Relaxed point defects in Ba3Nb4O12 (Im-3m)

Each is one defect in a periodic cell, named by the atoms that it adds and removes. Nearby atoms may have rearranged, and its site needn't be the most stable one. Unless it was free, the lattice is the bulk crystal's, which may come from another functional.

One O vacancy (Ba12Nb16O47, net moment 1.1 μB), relaxed in r2SCAN:
75
Lattice="-8.1036 -8.1036 0 -8.1036 0 8.1036 16.2071 16.2071 -16.2071" pbc="T T T"
O 10.153 10.16 -16.179
O 6.109 6.11 -12.16
O 6.165 10.096 -12.191
O 10.042 10.096 -12.191
Ba 4.043 8.077 -12.142
O 6.045 8.102 -10.168
O 8.104 10.16 -10.152
O 10.163 16.205 -10.162
Nb 2.019 2.021 -10.111
O 4.052 6.11 -10.097
O 4.054 10.093 -10.104
Nb 6.084 10.125 -10.111
O 6.11 12.152 -10.098
O 10.097 12.152 -10.098
Nb 10.128 14.179 -10.132
Ba 4.043 4.065 -8.131
O 2.059 6.045 -8.105
Ba 4.057 8.09 -8.117
O 6.045 10.158 -8.111
Ba 8.104 12.173 -8.112
Nb -2.019 -2.007 -6.082
Nb -1.978 2.025 -6.079
O 0 2.044 -6.059
Nb 1.978 2.025 -6.079
O -1.985 4.056 -6.112
O 1.985 4.056 -6.112
Nb 2.024 6.066 -6.08
O 4.054 6.103 -6.114
Nb 2.165 10.139 -6.068
O 4.065 10.114 -6.093
Nb 6.079 14.169 -6.08
O 0 6.05 -6.047
O 2.049 8.132 -6.047
O 6.045 8.096 -6.049
O 1.994 6.11 -4.056
Ba -4.043 -0.027 -4.038
O -1.985 1.991 -4.047
O 1.985 1.991 -4.047
Ba 0 4.057 -4.047
Ba 0 8.085 -4.039
O -2.059 -0.002 -2.059
O 0 2.056 -2.053
O 0 6.041 -2.063
O 2.059 8.102 -2.064
O -6.109 -4.056 -1.993
O -4.052 -1.994 -1.994
O -4.054 1.99 -2.001
Nb -2.024 2.024 -2.038
Nb 2.024 2.024 -2.038
O -1.994 4.048 -1.993
Nb -2.025 6.074 -2.03
Nb 2.025 6.074 -2.03
Ba -4.043 -4.038 -0.027
O -6.045 -2.064 -0.001
O -2.059 -2.059 -0.002
Ba -4.057 -0.013 -0.013
O -6.045 2.054 -0.008
O -2.049 2.056 0.029
Ba 0 4.065 -0.018
O -2.059 6.039 -0.001
O -10.042 -4.087 1.993
O -6.165 -4.087 1.993
Nb -6.084 -2.007 2.021
O -4.054 -2.001 1.99
O -4.065 2.011 2.011
Nb -2.165 2.035 2.035
O -10.153 -8.075 2.056
O -8.104 -2.049 2.057
O -6.045 -0.008 2.054
O -10.097 -1.994 4.048
O -6.11 -1.994 4.048
Ba -8.104 -4.04 4.064
Ba -8.104 -0.008 4.069
O -8.104 -2.063 6.04
Nb -10.128 -2.028 6.075
